Relaxed surfaces of K2Zn2HgSnTe6 (C2/c)

Miller indices refer to the conventional cell with roughly a = 12.2 Å, b = 12.2 Å, c = 22.4 Å, beta = 97.8°. A slab's termination, or an adsorbate's site, needn't be the most stable one. Unless it was free, the lattice is the bulk crystal's, which may come from another functional.

A (001) slab (4 Hg, 8 K, 4 Sn, 24 Te and 8 Zn atoms), relaxed in r2SCAN+rVV10:
48
Lattice="8.6703 0 0 0.0168 8.6703 0 0 0 35.9594" pbc="T T F"
Te 6.164 1.054 7.705
Te 6.757 5.513 7.711
K 2.45 1.092 8.901
K 1.762 5.472 8.914
Sn 6.455 3.282 9.275
Zn 6.463 7.62 9.343
Te 4.22 7.446 10.7
Te 0.026 7.796 10.714
Te 4.145 3.393 10.849
Te 0.084 3.164 10.864
Hg 4.466 0.924 12.418
Zn 4.375 5.538 12.433
Hg 8.429 5.641 12.423
Zn 8.518 1.025 12.457
Te 2.011 1.276 14.014
Te 2.222 5.288 14.001
Te 6.293 5.338 14.149
Te 6.587 1.204 14.167
Zn 6.453 7.6 15.427
Sn 2.117 7.612 15.514
K 8.595 3.559 16.067
K 4.296 2.991 16.17
Te 8.559 7.235 17.086
Te 4.347 7.92 17.094
Te 1.993 3.103 18.866
Te 6.45 3.788 18.873
K 2.043 8.032 19.789
K 6.414 7.463 19.892
Sn 4.222 3.41 20.445
Zn 8.556 3.423 20.532
Te 8.406 1.148 21.792
Te 0.046 5.685 21.81
Te 4.312 1.076 21.945
Te 4.118 5.735 21.959
Zn 6.475 1.327 23.503
Hg 1.857 1.428 23.541
Hg 6.58 5.382 23.537
Zn 1.964 5.485 23.526
Te 2.194 7.629 25.111
Te 6.256 7.858 25.095
Te 6.313 3.227 25.245
Te 2.12 3.577 25.259
Zn 8.547 3.402 26.616
Sn 8.554 7.741 26.685
K 4.578 5.55 27.045
K 3.873 1.26 27.059
Te 8.252 5.509 28.248
Te 0.159 1.299 28.254

A (112) slab (8 Hg, 16 K, 8 Sn, 48 Te and 16 Zn atoms), relaxed in r2SCAN+rVV10 with the first 40 atoms held:
96
Lattice="8.6703 0 0 2.3142 29.6618 0 0 0 30.0429" pbc="T T F"
Te 1.099 2.642 12.04
Zn 7.894 19.4 12.239
K 9.805 29.377 12.228
Hg 3.277 19.326 12.317
Te 7.658 6.393 12.553
Te 3.592 6.538 12.613
Te 5.53 10.452 12.624
Sn 9.968 23.203 12.592
Te 1.318 9.996 13.134
K 7.834 12.55 14.33
Te 1.469 15.226 14.337
Zn 5.766 28.437 14.264
Te 5.543 15.295 14.493
Zn 1.362 2.386 14.698
K 5.335 22.241 14.665
Te 5.448 25.791 14.735
Hg 5.407 2.318 14.771
K 3.463 12.236 14.83
Te 7.696 19.416 14.813
Te 3.492 29.484 14.983
Te 3.568 19.207 15.06
K 1.283 6.793 15.213
Te 8.034 29.275 15.23
Zn 3.384 16.643 15.345
Hg 8.009 16.712 15.272
Te 10.282 22.9 15.308
K 10.395 26.45 15.378
Te 7.873 3.735 15.55
Te 3.277 3.803 15.706
K 5.582 6.479 15.713
Zn 9.964 20.255 15.779
Te 3.428 9.033 16.909
Te 7.887 8.578 17.419
Te 1.154 12.491 17.43
Te 5.758 12.636 17.49
Sn 5.762 25.489 17.45
Hg 3.783 29.365 17.726
K 5.926 19.314 17.815
Zn 7.836 29.291 17.804
Te 3.647 16.388 18.003
Te 3.074 1.822 8.258
Te 1.116 5.611 8.437
Zn 3.353 4.361 8.488
Te 5.708 5.335 8.649
K 3.442 17.506 8.71
Hg 5.349 7.996 8.817
Zn 1.321 8.08 8.801
K 8.101 2.619 8.938
Te 7.817 9.489 9.021
Te 3.248 9.673 9.185
K 5.64 12.211 9.561
Te 3.426 14.538 10.598
Te 9.8 18.21 10.942
Sn 3.425 1.466 10.987
Te 7.916 14.248 10.959
Te 5.743 18.346 11.029
Zn 5.514 5.328 11.318
Hg 1.426 5.373 11.303
Te 3.573 22.092 11.445
K 6.025 24.907 11.423
Te 7.695 21.935 11.599
Te 6.206 28.532 11.581
Sn 5.688 15.685 11.739
Te 5.754 2.765 11.823
Zn 3.424 9.021 11.802
Sn 7.762 9.074 11.823
Zn 1.305 15.786 11.787
Te 9.559 25.82 11.943
Te 6.171 22.871 18.1
Zn 1.322 10.008 18.241
Sn 5.654 9.955 18.22
Te 7.662 16.264 18.22
Zn 3.441 3.243 18.256
Sn 7.729 3.344 18.304
Te 8.036 26.756 18.444
Te 9.525 20.159 18.462
K 9.705 23.784 18.62
Te 3.487 26.599 18.598
Hg 3.32 13.656 18.74
Zn 7.902 13.701 18.725
Te 7.673 0.684 19.014
Te 3.616 0.82 19.101
Te 5.5 4.782 19.084
Sn 9.991 17.563 19.056
Te 1.32 4.492 19.445
K 7.776 6.818 20.482
Te 1.498 9.356 20.857
Te 5.6 9.54 21.022
K 5.315 16.41 21.105
Zn 3.425 10.949 21.242
Hg 8.067 11.033 21.226
K 1.304 1.524 21.333
Te 7.708 13.694 21.394
Te 3.63 13.419 21.606
Zn 1.393 14.668 21.555
Te 1.672 17.208 21.785

A (11-2) slab (8 Hg, 16 K, 8 Sn, 48 Te and 16 Zn atoms), relaxed in r2SCAN+rVV10 with the first 38 atoms held:
96
Lattice="8.6703 0 0 2.3814 26.7705 0 0 0 28.9678" pbc="T T F"
Te 1.081 8.991 11.826
Te 9.986 16.728 12.157
Te 3.212 13.057 12.345
Te 5.323 16.843 12.33
Te 5.539 9.372 12.394
Te 7.809 12.889 12.373
Te 7.968 20.586 12.363
K 7.507 24.062 12.509
K 3.021 19.8 12.843
Te 3.826 23.245 13.112
Te 9.865 26.758 13.089
Te 1.244 4.21 13.179
Te 5.31 4.116 13.304
Te 3.356 0.175 13.352
K 7.605 6.792 13.576
Hg 7.775 2.615 13.884
Zn 3.469 25.801 13.925
Zn 3.157 2.672 13.974
K 3.234 7.199 14.004
K 5.503 12.218 14.964
Zn 5.58 16.745 14.993
Zn 7.65 20.387 15.043
Hg 9.633 16.803 15.084
K 1.132 12.625 15.392
Te 5.382 19.242 15.616
Te 3.427 15.301 15.664
Te 7.494 15.207 15.789
Te 9.924 19.43 15.879
Te 7.293 22.943 15.856
K 8.098 26.388 16.125
K 3.611 22.126 16.459
Te 3.415 2.574 16.638
Te 5.526 6.36 16.622
Te 0.929 6.528 16.595
Te 3.199 10.045 16.574
Te 3.151 25.602 16.604
Te 7.421 2.689 16.811
Te 7.657 10.427 17.141
Te 3.383 10.449 8.342
Zn 5.542 11.917 8.371
Hg 9.648 12.049 8.409
Te 5.341 14.41 8.387
K 1.104 7.57 8.507
Te 7.533 10.34 8.522
Zn 7.611 15.577 8.559
Te 1.325 14.679 8.654
Te 7.351 18.123 8.682
K 8.248 21.648 8.953
K 3.718 17.551 9.21
Te 0.991 1.552 9.328
K 5.403 7.682 9.281
Te 5.516 1.396 9.399
Te 3.024 20.768 9.448
Te 5.77 24.373 9.35
Te 3.2 5.222 9.606
Te 9.815 24.618 9.57
Te 7.685 5.415 10.042
Sn 3.435 23.297 10.364
Hg 3.07 0.17 10.538
Zn 7.715 0.293 10.497
Sn 5.426 3.869 10.517
Zn 1.134 3.759 10.6
Sn 3.287 10.523 11.241
Zn 7.677 10.549 11.248
Hg 5.652 14.267 11.261
Zn 9.736 14.287 11.293
Sn 7.664 18.08 11.436
Sn 1.073 1.337 17.532
Hg 3.085 5.15 17.707
Zn 7.672 5.131 17.674
Zn 1.061 8.868 17.72
Sn 5.451 8.895 17.727
Zn 7.604 15.658 18.368
Hg 5.668 19.247 18.43
Sn 3.312 15.548 18.451
Zn 9.693 19.124 18.47
Sn 7.684 22.89 18.604
Te 9.722 14.002 18.926
Te 5.537 14.195 19.362
Te 9.974 21.57 19.398
Te 8.095 25.419 19.52
Te 7.746 17.865 19.64
Te 3.222 18.021 19.568
Te 5.349 21.815 19.617
K 3.335 11.735 19.687
K 5.02 1.866 19.758
K 2.871 24.54 20.015
Te 1.386 1.294 20.286
Te 7.413 4.738 20.314
Zn 1.127 3.84 20.408
Te 1.204 9.077 20.446
K 7.633 11.847 20.46
Te 3.396 5.007 20.581
Hg 7.76 7.369 20.559
Zn 3.196 7.5 20.597
Te 5.354 8.968 20.625

A (10-1) slab (8 Hg, 16 K, 8 Sn, 48 Te and 16 Zn atoms), relaxed in r2SCAN+rVV10 with the first 36 atoms held:
96
Lattice="12.2735 0 0 0 23.91 0 0 0 28.943" pbc="T T F"
Te 2.322 11.368 12.288
Te 3.815 23.323 12.288
Te 8.219 11.561 12.375
Te 10.192 23.516 12.375
Zn 9.941 6.631 12.737
Zn 8.469 18.586 12.737
Sn 5.395 1.45 13.32
Sn 0.741 13.405 13.32
Te 5.304 8.449 13.462
Te 0.832 20.404 13.462
Te 11.662 8.359 13.654
Te 6.748 20.314 13.654
Te 3.597 3.419 13.991
Te 2.54 15.374 13.991
Hg 9.952 10.451 14.215
Hg 8.459 22.406 14.215
K 9.811 2.463 14.338
K 8.599 14.418 14.338
K 2.462 6.684 14.605
K 3.674 18.639 14.605
Hg 3.815 10.65 14.728
Hg 2.322 22.605 14.728
Te 8.677 5.727 14.952
Te 9.733 17.682 14.952
Te 0.612 0.788 15.289
Te 5.525 12.743 15.289
Te 6.969 0.697 15.481
Te 11.441 12.652 15.481
Sn 6.878 7.696 15.623
Sn 11.532 19.651 15.623
Zn 2.332 2.516 16.206
Zn 3.804 14.471 16.206
Te 2.082 9.54 16.568
Te 4.055 21.495 16.568
Te 8.459 9.733 16.655
Te 9.951 21.688 16.655
Te 11.75 6.1 7.807
Te 6.66 18.055 7.807
K 9.38 4.14 9.288
Hg 10.5 8.036 9.3
K 9.03 16.095 9.288
Hg 7.91 19.991 9.3
Te 2.669 3.402 9.354
Te 3.468 15.357 9.354
Te 11.764 10.451 9.502
Te 6.646 22.406 9.502
Sn 1.005 5.385 10.019
Sn 5.132 17.34 10.019
Te 8.239 7.206 10.759
Te 10.172 19.161 10.759
Te 2.476 7.536 10.949
Te 3.661 19.491 10.949
Zn 10.371 11.895 11.008
Zn 8.039 23.85 11.008
K 5.039 5.212 11.214
K 1.098 17.167 11.214
Te 7.308 2.403 11.581
Zn 0.706 9.341 11.598
Te 11.103 14.358 11.581
Zn 5.431 21.296 11.598
K 1.194 1.702 11.903
K 4.943 13.657 11.903
Te 11.461 4.545 12.034
Te 6.949 16.5 12.034
Zn 7.378 9.189 12.065
Zn 11.032 21.144 12.065
Te 0.813 4.601 16.909
Zn 1.241 11.912 16.878
Te 5.324 16.556 16.909
Zn 4.896 23.867 16.878
K 11.08 7.444 17.04
K 7.33 19.399 17.04
Zn 6.843 11.76 17.345
Zn 11.567 23.715 17.345
Te 4.966 6.744 17.362
Te 1.171 18.699 17.362
K 7.235 3.934 17.729
K 11.175 15.889 17.729
Zn 4.234 9.206 17.935
Zn 1.902 21.161 17.935
Te 9.798 1.61 17.994
Te 8.612 13.565 17.994
Te 4.035 1.94 18.184
Te 2.102 13.895 18.184
Sn 11.269 3.761 18.924
Sn 7.142 15.716 18.924
Te 5.627 10.65 19.441
Te 0.509 22.605 19.441
Hg 1.773 1.111 19.643
Te 9.604 5.744 19.589
Hg 4.364 13.066 19.643
Te 8.806 17.7 19.589
K 2.894 5.006 19.655
K 3.243 16.961 19.655
Te 0.523 3.046 21.136
Te 5.613 15.001 21.136
